Relaxed structures from a DFT study of these cases:
- interstitial F in NbAl3 (I4/mmm)
- a neutral Al vacancy in NbAl3 (I4/mmm); the lowest of the inequivalent Al sites
- F trapped at a vacancy of Al in NbAl3 (I4/mmm); the lowest of the inequivalent Al sites
- a neutral Nb vacancy in NbAl3 (I4/mmm)
- F trapped at a vacancy of Nb in NbAl3 (I4/mmm)
- F migration by the interstitial mechanism in NbAl3 (I4/mmm)

They can include metastable forms, forms that only their symmetry keeps from distorting, and reference structures, such as a clean host or a free molecule. Many lattices were held, and may come from another functional. Learned potentials proposed many of the starting structures, and made any amorphous part.

A perfect crystal (NbAl3), loosely relaxed in r2SCAN+rVV10 with the lattice free:
{"group": "I4/mmm", "cell": {"a": 3.826, "c": 8.559}, "sites": [["Al", "2b", 0, 0, 0.5], ["Al", "4d", 0, 0.5, 0.25], ["Nb", "2a", 0, 0, 0]]}

A supercell (81 Al, 1 F and 27 Nb atoms), relaxed in r2SCAN:
109
Lattice="0 -11.5035 0 -11.5035 0 0 5.7518 -5.7518 -12.8684" pbc="T T T"
Nb -1.921 -17.248 -12.862
Al -3.839 -15.343 -12.854
Al 3.835 -15.33 -12.859
Nb -5.745 -13.424 -12.862
Nb -1.924 -13.427 -12.865
Nb 1.91 -13.43 -12.86
Nb -1.927 -9.593 -12.86
Al -3.826 -7.668 -12.859
Al -0.006 -15.332 -12.847
Al -3.829 -11.51 -12.847
Al -0.017 -11.52 -12.842
Al 3.822 -11.531 -12.751
Nb 1.872 -9.631 -12.796
Al -0.027 -7.681 -12.751
Al 3.825 -7.678 -12.751
Al -5.751 -15.34 -10.728
Al -1.923 -15.338 -10.722
Al 1.914 -15.338 -10.724
Al -3.835 -13.426 -10.722
Al -0.005 -13.427 -10.717
Al 3.831 -13.433 -10.708
Al -5.749 -11.51 -10.712
Al -1.923 -11.508 -10.717
Al 1.897 -11.51 -10.706
Al -3.835 -9.59 -10.724
Al -0.006 -9.606 -10.705
Al 3.827 -9.596 -10.697
Al -5.749 -7.673 -10.717
Al -1.929 -7.673 -10.708
Al 1.907 -7.676 -10.697
Al -3.837 -5.751 -10.728
Al -0.007 -5.749 -10.712
Al 3.83 -5.749 -10.717
Al -5.752 -13.422 -8.579
Al -1.918 -13.422 -8.586
Al 1.918 -13.423 -8.575
Nb -7.666 -11.507 -8.573
Nb -3.841 -11.499 -8.588
Nb -0.003 -11.507 -8.574
Al -5.754 -9.585 -8.575
Al -1.919 -9.586 -8.575
Al 1.914 -9.589 -8.567
Nb -3.838 -7.668 -8.583
Nb -0.003 -7.666 -8.573
Nb 3.834 -7.669 -8.578
Al -5.755 -5.754 -8.581
Al -1.918 -5.751 -8.579
Al 1.919 -5.753 -8.574
Nb -3.837 -3.836 -8.583
Nb 0.004 -3.841 -8.588
Nb 3.835 -3.838 -8.583
Al -3.822 -13.396 -6.465
Al 0.022 -13.424 -6.451
Al -1.92 -11.482 -6.451
Al -3.837 -5.763 -6.456
Al -5.763 -3.837 -6.456
Al -1.892 -3.821 -6.465
Al -7.664 -13.417 -6.438
Al -5.746 -11.497 -6.436
Al 1.923 -11.501 -6.437
Al -7.668 -9.585 -6.437
Al -3.836 -9.581 -6.434
Al 0.002 -9.58 -6.437
Al -5.753 -7.669 -6.437
Al -1.913 -7.664 -6.438
Al 1.919 -7.667 -6.437
Al -7.669 -5.753 -6.437
Al 0.007 -5.746 -6.436
Al 1.922 -3.836 -6.434
Nb -1.892 -13.395 -4.398
Al -3.866 -3.866 -4.434
Nb -9.56 -13.418 -4.292
Nb -5.737 -13.415 -4.291
Al -7.662 -11.496 -4.307
Al -3.832 -11.495 -4.255
Al 0.005 -11.499 -4.3
Nb -9.582 -9.582 -4.293
Nb -5.751 -9.574 -4.292
Nb -1.914 -9.559 -4.292
Al -7.667 -7.667 -4.304
Al -3.834 -7.656 -4.287
Al 0.007 -7.662 -4.307
Nb -9.575 -5.751 -4.293
Nb -5.76 -5.76 -4.297
Nb -1.912 -5.737 -4.291
Al -7.656 -3.833 -4.287
Al 0.008 -3.832 -4.255
F -2.527 -2.527 -2.403
Al -9.561 -11.488 -2.151
Al 0.016 -9.561 -2.151
Al -5.816 -11.411 -2.148
Al -1.891 -11.406 -2.141
Al -7.684 -9.562 -2.145
Al -3.84 -9.56 -2.147
Al -9.562 -7.684 -2.145
Al -5.759 -7.671 -2.14
Al -1.917 -7.643 -2.127
Al -7.671 -5.758 -2.141
Al -3.87 -5.754 -2.137
Al 0.093 -5.815 -2.148
Al -5.755 -3.87 -2.137
Al -9.561 -3.84 -2.147
Al -7.643 -1.917 -2.127
Al 0.097 -1.891 -2.141
Al -1.826 -4.141 -2.029
Al -4.14 -1.825 -2.029
Nb -3.843 -11.507 -0.018
Nb -0.003 -3.843 -0.018
Nb -0.007 -0.006 -0.015

A supercell (80 Al and 27 Nb atoms), relaxed in r2SCAN:
107
Lattice="0 -11.5035 0 -11.5035 0 0 5.7518 -5.7518 -12.8684" pbc="T T T"
Al 3.834 -9.561 -10.786
Al -5.778 -7.669 -10.786
Al 1.943 -7.67 -10.786
Al 3.835 -5.778 -10.786
Al -5.757 -15.341 -10.729
Al -1.917 -15.339 -10.722
Al 1.923 -15.341 -10.729
Al -3.836 -13.421 -10.722
Al 0.001 -13.421 -10.722
Al 3.834 -13.421 -10.727
Al -5.757 -11.501 -10.729
Al -1.917 -11.503 -10.722
Al 1.922 -11.501 -10.73
Al -3.837 -9.581 -10.73
Al 0.003 -9.581 -10.73
Al -1.917 -7.669 -10.727
Al -3.838 -5.757 -10.729
Al 0.003 -5.757 -10.729
Nb 3.834 -15.336 -8.577
Al -5.752 -13.421 -8.582
Al -1.917 -13.421 -8.572
Al 1.917 -13.421 -8.582
Nb -3.833 -11.505 -8.575
Nb -0.001 -11.505 -8.575
Nb 3.835 -11.506 -8.577
Al -5.756 -9.582 -8.613
Al -1.917 -9.586 -8.583
Al 1.921 -9.583 -8.613
Nb -3.832 -7.669 -8.577
Nb -0.002 -7.669 -8.577
Nb 3.834 -7.669 -8.597
Al -5.756 -5.756 -8.613
Al -1.917 -5.752 -8.582
Al 1.921 -5.756 -8.613
Nb -3.834 -3.834 -8.575
Nb -0.001 -3.834 -8.575
Al -7.669 -13.421 -6.434
Al -3.836 -13.421 -6.426
Al 0.001 -13.421 -6.426
Al -5.75 -11.502 -6.434
Al -1.917 -11.502 -6.426
Al 1.916 -11.502 -6.434
Al -7.669 -9.587 -6.441
Al -3.836 -9.588 -6.434
Al 0.001 -9.588 -6.434
Al -5.751 -7.669 -6.441
Al -1.917 -7.669 -6.434
Al 1.916 -7.669 -6.441
Al -7.669 -5.751 -6.441
Al -3.836 -5.751 -6.434
Al 0.001 -5.751 -6.434
Al -5.75 -3.836 -6.434
Al -1.917 -3.836 -6.426
Al 1.916 -3.836 -6.434
Al -7.669 -11.504 -4.285
Al -3.83 -11.507 -4.254
Al -0.004 -11.507 -4.255
Nb -5.753 -9.585 -4.292
Nb -1.917 -9.584 -4.29
Nb 1.918 -9.585 -4.293
Al -7.669 -7.669 -4.296
Al -3.835 -7.669 -4.285
Al 0 -7.669 -4.285
Nb -5.753 -5.753 -4.293
Nb -1.917 -5.754 -4.29
Nb 1.918 -5.753 -4.292
Al -7.669 -3.835 -4.285
Al -3.831 -3.831 -4.255
Al -0.004 -3.831 -4.254
Nb -9.584 -1.917 -4.29
Nb -5.754 -1.917 -4.29
Nb -1.917 -1.917 -4.27
Al -9.589 -11.508 -2.138
Al -5.749 -11.509 -2.138
Al -1.917 -11.529 -2.082
Al -7.669 -9.588 -2.145
Al -3.829 -9.589 -2.138
Al -0.005 -9.589 -2.138
Al -9.587 -7.669 -2.145
Al -5.751 -7.669 -2.145
Al -1.917 -7.669 -2.14
Al -7.669 -5.751 -2.145
Al -3.83 -5.749 -2.138
Al -0.005 -5.749 -2.138
Al -9.589 -3.829 -2.138
Al -5.749 -3.83 -2.138
Al -1.918 -3.809 -2.082
Al -7.669 -1.917 -2.14
Al -3.809 -1.918 -2.082
Al -0.026 -1.917 -2.082
Nb -11.474 -11.473 0
Nb -3.864 -11.474 0.001
Al -9.587 -9.587 0.001
Al -5.751 -9.587 0.001
Al -1.917 -9.619 0
Nb -7.669 -7.67 0.001
Nb -3.829 -7.669 0.001
Nb -0.006 -7.669 0.001
Al -9.587 -5.752 0
Al -5.752 -5.752 0
Al -1.917 -5.719 0
Nb -11.473 -3.865 0
Nb -3.865 -3.865 0
Nb -7.669 -3.829 0.001
Al -9.619 -1.917 0
Al -5.719 -1.917 0.001
Nb -7.669 -0.006 0.001

A supercell (80 Al, 1 F and 27 Nb atoms), relaxed in r2SCAN:
108
Lattice="0 -11.5035 0 -11.5035 0 0 5.7518 -5.7518 -12.8684" pbc="T T T"
Al 3.835 -15.381 -12.864
Al -3.822 -11.523 -12.862
Al -0.014 -11.524 -12.862
F 3.835 -8.6 -12.312
Al 3.835 -5.795 -10.798
Al -5.758 -15.344 -10.73
Al -1.917 -15.314 -10.72
Al 1.923 -15.344 -10.73
Al -3.846 -13.415 -10.724
Al 0.011 -13.416 -10.724
Al 3.834 -13.425 -10.73
Al -5.776 -11.485 -10.746
Al -1.918 -11.507 -10.722
Al 1.941 -11.486 -10.745
Al -3.826 -9.59 -10.727
Al -0.009 -9.59 -10.726
Al 3.833 -9.565 -10.697
Al -1.917 -7.663 -10.722
Al -5.672 -7.622 -10.706
Al 1.836 -7.623 -10.705
Al -3.809 -5.723 -10.723
Al -0.026 -5.723 -10.722
Nb -3.832 -15.325 -8.572
Nb -0.003 -15.325 -8.572
Al -5.755 -13.419 -8.589
Al -1.918 -13.412 -8.574
Al 1.92 -13.419 -8.588
Nb -7.669 -11.506 -8.568
Nb -3.837 -11.5 -8.58
Nb 0.002 -11.501 -8.58
Al -5.746 -9.581 -8.598
Al -1.917 -9.586 -8.576
Al 1.911 -9.582 -8.597
Nb -3.822 -7.66 -8.566
Nb -0.013 -7.66 -8.566
Nb 3.834 -7.674 -8.621
Al -5.748 -5.746 -8.591
Al -1.917 -5.737 -8.572
Al 1.913 -5.745 -8.591
Nb 3.834 -3.837 -8.582
Al -7.669 -13.416 -6.439
Al -3.837 -13.415 -6.429
Al 0.002 -13.415 -6.429
Al -5.75 -11.499 -6.432
Al -1.917 -11.502 -6.425
Al 1.915 -11.499 -6.432
Al -7.669 -9.587 -6.444
Al -3.833 -9.589 -6.429
Al -0.002 -9.588 -6.429
Al -5.747 -7.669 -6.439
Al -1.917 -7.665 -6.429
Al 1.913 -7.669 -6.438
Al -7.669 -5.75 -6.445
Al -3.836 -5.746 -6.433
Al 0.001 -5.746 -6.432
Al -5.754 -3.831 -6.437
Al -1.918 -3.828 -6.429
Al 1.919 -3.831 -6.437
Al -7.669 -11.503 -4.288
Al -3.831 -11.506 -4.256
Al -0.003 -11.506 -4.257
Nb -5.753 -9.583 -4.296
Nb -1.918 -9.585 -4.288
Nb 1.919 -9.583 -4.296
Al -7.669 -7.671 -4.304
Al -3.836 -7.67 -4.286
Al 0.001 -7.67 -4.286
Nb -5.757 -5.756 -4.299
Nb -1.917 -5.754 -4.295
Nb 1.922 -5.756 -4.299
Al -7.669 -3.834 -4.29
Al -3.837 -3.835 -4.282
Al 0.002 -3.835 -4.282
Nb -5.754 -1.918 -4.29
Nb -1.918 -1.918 -4.277
Nb 1.918 -1.918 -4.29
Al -7.669 -9.585 -2.151
Al -9.586 -7.673 -2.15
Al -5.753 -7.673 -2.15
Al -7.669 -5.759 -2.153
Al -1.917 -3.858 -2.169
Al -9.585 -11.501 -2.142
Al -5.754 -11.501 -2.143
Al -1.917 -11.53 -2.074
Al -3.829 -9.589 -2.139
Al -0.006 -9.589 -2.139
Al -1.918 -7.669 -2.142
Al -3.849 -5.75 -2.14
Al 0.014 -5.75 -2.139
Al -9.579 -3.836 -2.142
Al -5.76 -3.836 -2.142
Al -7.669 -1.914 -2.144
Al -3.822 -1.918 -2.107
Al -0.014 -1.917 -2.107
Nb -11.451 -11.462 0.001
Nb -7.669 -11.5 -0.001
Nb -3.887 -11.462 0.001
Al -9.583 -9.582 -0.007
Al -5.755 -9.583 -0.006
Nb -7.669 -7.674 -0.002
Nb -3.834 -7.675 -0.003
Nb -0.002 -7.675 -0.003
Al -1.917 -5.749 -0.026
Nb -11.439 -3.835 -0.018
Nb -7.669 -3.829 0
Nb -3.899 -3.838 -0.017
Al -9.601 -1.896 -0.005
Al -5.737 -1.897 -0.005

A supercell (81 Al and 26 Nb atoms), relaxed in r2SCAN:
107
Lattice="0 -11.5035 0 -11.5035 0 0 5.7518 -5.7518 -12.8684" pbc="T T T"
Al -5.752 -15.322 -10.709
Al -1.917 -15.331 -10.736
Al 1.917 -15.331 -10.735
Al -3.827 -13.42 -10.736
Al 0 -13.422 -10.726
Al 3.828 -13.42 -10.735
Al -5.752 -11.503 -10.71
Al -1.918 -11.503 -10.726
Al 1.918 -11.504 -10.726
Al -3.827 -9.587 -10.736
Al 0 -9.585 -10.726
Al 3.827 -9.586 -10.736
Al -5.751 -7.685 -10.709
Al -1.916 -7.676 -10.736
Al 1.917 -7.676 -10.736
Al -3.818 -5.752 -10.709
Al 0 -5.751 -10.71
Al 3.818 -5.751 -10.709
Al -5.752 -13.418 -8.589
Al -1.92 -13.424 -8.581
Al 1.92 -13.423 -8.581
Nb -3.832 -11.504 -8.574
Nb 0 -11.503 -8.576
Nb 3.832 -11.503 -8.574
Al -5.751 -9.588 -8.589
Al -1.92 -9.583 -8.581
Al 1.92 -9.583 -8.581
Nb -3.839 -7.664 -8.59
Nb 0.001 -7.671 -8.574
Nb 3.84 -7.664 -8.59
Al -5.751 -5.752 -8.645
Al -1.915 -5.752 -8.589
Al 1.915 -5.751 -8.589
Nb -3.84 -3.839 -8.59
Nb 0 -3.832 -8.574
Nb 3.839 -3.839 -8.59
Al -7.666 -13.417 -6.434
Al -3.838 -13.417 -6.434
Al 0 -13.417 -6.434
Al -5.752 -11.503 -6.434
Al -1.914 -11.503 -6.434
Al 1.914 -11.503 -6.434
Al -7.665 -9.59 -6.435
Al -3.838 -9.589 -6.434
Al 0 -9.589 -6.435
Al -5.752 -7.665 -6.434
Al -1.914 -7.665 -6.434
Al 1.914 -7.665 -6.434
Al -7.665 -5.752 -6.434
Al -3.838 -5.752 -6.434
Al 0 -5.752 -6.434
Al -5.752 -3.838 -6.434
Al -1.913 -3.838 -6.434
Al 1.914 -3.838 -6.434
Al -7.667 -11.504 -4.28
Al -3.837 -11.503 -4.279
Nb -5.752 -9.584 -4.295
Nb -1.913 -9.591 -4.279
Nb 1.912 -9.591 -4.279
Al -7.672 -7.672 -4.288
Al -3.832 -7.671 -4.287
Al 0 -7.666 -4.279
Nb -5.752 -5.752 -4.293
Nb -1.92 -5.751 -4.295
Nb 1.92 -5.752 -4.295
Al -7.672 -3.832 -4.288
Al -3.832 -3.831 -4.288
Al 0 -3.837 -4.28
Nb -5.751 -1.919 -4.295
Nb -1.912 -1.912 -4.279
Nb 1.912 -1.912 -4.279
Al 0 -11.503 -4.223
Al -9.57 -11.504 -2.16
Al -5.752 -11.503 -2.159
Al -1.934 -11.503 -2.16
Al -0.001 -9.57 -2.16
Al 0 -5.752 -2.159
Al 0.001 -1.933 -2.16
Al -7.668 -9.579 -2.133
Al -3.835 -9.579 -2.133
Al -9.579 -7.668 -2.133
Al -5.752 -7.67 -2.143
Al -1.924 -7.668 -2.133
Al -7.67 -5.751 -2.143
Al -3.833 -5.752 -2.143
Al -9.579 -3.835 -2.134
Al -5.752 -3.833 -2.143
Al -1.924 -3.835 -2.133
Al -7.669 -1.924 -2.134
Al -3.835 -1.924 -2.133
Al -9.672 -9.672 0
Al -1.831 -9.672 0
Al -5.752 -9.579 0
Nb -7.679 -7.678 0
Nb -3.825 -7.678 0
Nb 0 -7.671 0
Al -9.58 -5.752 -0.001
Al -5.752 -5.752 0
Al -1.924 -5.751 0
Nb -7.678 -3.825 0
Nb -3.825 -3.825 0
Nb 0 -3.832 -0.001
Al -5.751 -1.924 -0.001
Al -9.672 -1.831 -0.001
Al -1.831 -1.831 -0.001
Nb -7.671 0 -0.001
Nb -3.832 0.001 0

A supercell (81 Al, 1 F and 26 Nb atoms), relaxed in r2SCAN:
108
Lattice="0 -11.5035 0 -11.5035 0 0 5.7518 -5.7518 -12.8684" pbc="T T T"
Al -0.004 -15.328 -12.859
Nb -1.923 -13.427 -12.866
Nb 1.916 -13.419 -12.861
Al -3.824 -11.508 -12.859
Al -0.002 -11.506 -12.858
Al 3.826 -11.504 -12.863
Nb -5.748 -9.593 -12.864
Nb -1.915 -9.588 -12.861
Nb 1.912 -9.592 -12.855
Al -0.001 -7.677 -12.864
Nb 1.91 -5.749 -12.863
Al 3.873 -15.382 -12.845
Al -3.879 -7.63 -12.846
Al 3.859 -7.645 -12.777
Al -5.75 -15.316 -10.716
Al -1.919 -15.329 -10.733
Al 1.909 -15.326 -10.726
Al -3.825 -13.423 -10.733
Al -0.003 -13.421 -10.717
Al 3.824 -13.417 -10.727
Al -5.749 -11.507 -10.709
Al -1.917 -11.507 -10.717
Al 1.912 -11.507 -10.716
Al -3.823 -9.595 -10.726
Al -0.003 -9.592 -10.716
Al 3.822 -9.603 -10.718
Al -5.749 -7.697 -10.715
Al -1.913 -7.68 -10.727
Al 1.901 -7.682 -10.718
Al -3.813 -5.75 -10.716
Al -0.003 -5.749 -10.709
Al 3.807 -5.75 -10.714
Nb -7.664 -15.34 -8.587
Al -5.749 -13.419 -8.589
Al -1.92 -13.424 -8.578
Al 1.92 -13.422 -8.577
Nb -7.67 -11.504 -8.566
Nb -3.831 -11.504 -8.569
Nb 0 -11.504 -8.568
Al -5.749 -9.588 -8.587
Al -1.918 -9.584 -8.577
Al 1.919 -9.585 -8.575
Nb -3.836 -7.664 -8.587
Nb 0 -7.67 -8.566
Nb 3.839 -7.665 -8.586
Al -5.751 -5.751 -8.63
Al -1.915 -5.749 -8.589
Al 1.916 -5.749 -8.587
Nb -3.838 -3.838 -8.588
Nb 0 -3.831 -8.569
Al -7.658 -13.418 -6.433
Al -3.836 -13.421 -6.431
Al 0 -13.418 -6.434
Al -5.745 -11.503 -6.439
Al -1.915 -11.504 -6.434
Al 1.919 -11.503 -6.435
Al -7.659 -9.583 -6.434
Al -3.835 -9.583 -6.432
Al 0.001 -9.584 -6.436
Al -5.747 -7.66 -6.435
Al -1.914 -7.658 -6.433
Al 1.921 -7.659 -6.434
Al -7.66 -5.747 -6.435
Al -3.837 -5.748 -6.433
Al 0.001 -5.745 -6.439
Al -5.747 -3.837 -6.433
Al -1.917 -3.836 -6.432
Al 1.921 -3.835 -6.432
Al -7.64 -11.499 -4.316
Al -3.841 -11.5 -4.311
Al 0.001 -11.503 -4.327
Nb -9.589 -9.589 -4.258
Nb -5.743 -9.573 -4.298
Nb -1.901 -9.588 -4.252
Al -7.662 -7.662 -4.296
Al -3.829 -7.663 -4.288
Al 0.005 -7.641 -4.316
Nb -9.573 -5.743 -4.298
Nb -5.746 -5.746 -4.295
Nb -1.92 -5.744 -4.295
Al -7.663 -3.829 -4.288
Al -3.829 -3.829 -4.282
Al 0.004 -3.841 -4.312
Nb -9.587 -1.901 -4.252
Nb -5.743 -1.921 -4.295
Nb -1.911 -1.912 -4.267
Al -9.427 -11.484 -2.204
Al -5.745 -11.504 -2.165
Al -2.012 -11.488 -2.17
Al 0.02 -9.428 -2.204
Al 0 -5.745 -2.165
Al 0.016 -2.012 -2.17
Al -3.844 -9.559 -2.125
Al -7.634 -9.546 -2.137
Al -5.743 -7.653 -2.143
Al -9.546 -7.634 -2.137
Al -1.944 -7.647 -2.13
Al -7.653 -5.743 -2.143
Al -3.834 -5.742 -2.14
Al -9.559 -3.845 -2.125
Al -5.742 -3.835 -2.14
Al -1.927 -3.825 -2.119
Al -7.647 -1.945 -2.13
Al -3.825 -1.927 -2.119
F -0.301 -11.801 -1.328
Nb -7.678 -11.504 -0.007
Al -9.661 -9.661 -0.022
Nb 0 -7.679 -0.007
